Relaxed crystal structures

TiCoSi (Pnma), no spin, relaxed in r2SCAN:
{"group": "Pnma", "cell": {"a": 6.095, "b": 3.692, "c": 6.82}, "sites": [["Ti", "4c", 0.013, 0.25, 0.6936], ["Co", "4c", 0.1438, 0.25, 0.0668], ["Si", "4c", 0.7734, 0.25, 0.1116]]}

CoSi2 (Cmce), relaxed in r2SCAN:
{"group": "Cmce", "cell": {"a": 10.329, "b": 5.327, "c": 5.329}, "sites": [["Co", "8d", 0.1186, 0, 0], ["Si", "8e", 0.25, 0.2542, 0.25], ["Si", "8f", 0, 0.3411, 0.1591]]}

CoAlSi (I4/mmm), relaxed in r2SCAN:
{"group": "I4/mmm", "cell": {"a": 3.841, "c": 11.115}, "sites": [["Co", "4e", 0, 0, 0.1104], ["Al", "4d", 0, 0.5, 0.25], ["Si", "4c", 0, 0.5, 0]]}

CoAlSi (I4/mmm), relaxed in r2SCAN:
{"group": "I4/mmm", "cell": {"a": 3.885, "c": 10.73}, "sites": [["Co", "4e", 0, 0, 0.1275], ["Al", "4c", 0, 0.5, 0], ["Si", "4d", 0, 0.5, 0.25]]}

Co3Al2Si2 (Cmmm), relaxed in r2SCAN:
{"group": "Cmmm", "cell": {"a": 7.697, "b": 5.448, "c": 3.956}, "sites": [["Co", "2b", 0.5, 0, 0], ["Co", "4h", 0.262, 0, 0.5], ["Al", "4e", 0.25, 0.25, 0], ["Si", "4j", 0, 0.2308, 0.5]]}

Co5Al4Si2 (Immm), relaxed in r2SCAN:
{"group": "Immm", "cell": {"a": 11.599, "b": 5.576, "c": 3.961}, "sites": [["Co", "2d", 0.5, 0, 0.5], ["Co", "4f", 0.3331, 0.5, 0], ["Co", "4e", 0.3418, 0, 0], ["Al", "8n", 0.1621, 0.2413, 0], ["Si", "4h", 0, 0.233, 0.5]]}

Co2AlSi2 (Cmcm), relaxed in r2SCAN:
{"group": "Cmcm", "cell": {"a": 3.899, "b": 11.509, "c": 5.385}, "sites": [["Co", "4c", 0, 0.4899, 0.25], ["Co", "4c", 0, 0.8294, 0.25], ["Al", "4a", 0, 0, 0], ["Si", "8f", 0, 0.3299, 0.9892]]}

Co3Al2Si2 (Cmmm), relaxed in r2SCAN:
{"group": "Cmmm", "cell": {"a": 7.879, "b": 5.529, "c": 3.809}, "sites": [["Co", "2b", 0.5, 0, 0], ["Co", "4h", 0.263, 0, 0.5], ["Si", "4e", 0.25, 0.25, 0], ["Al", "4j", 0, 0.228, 0.5]]}
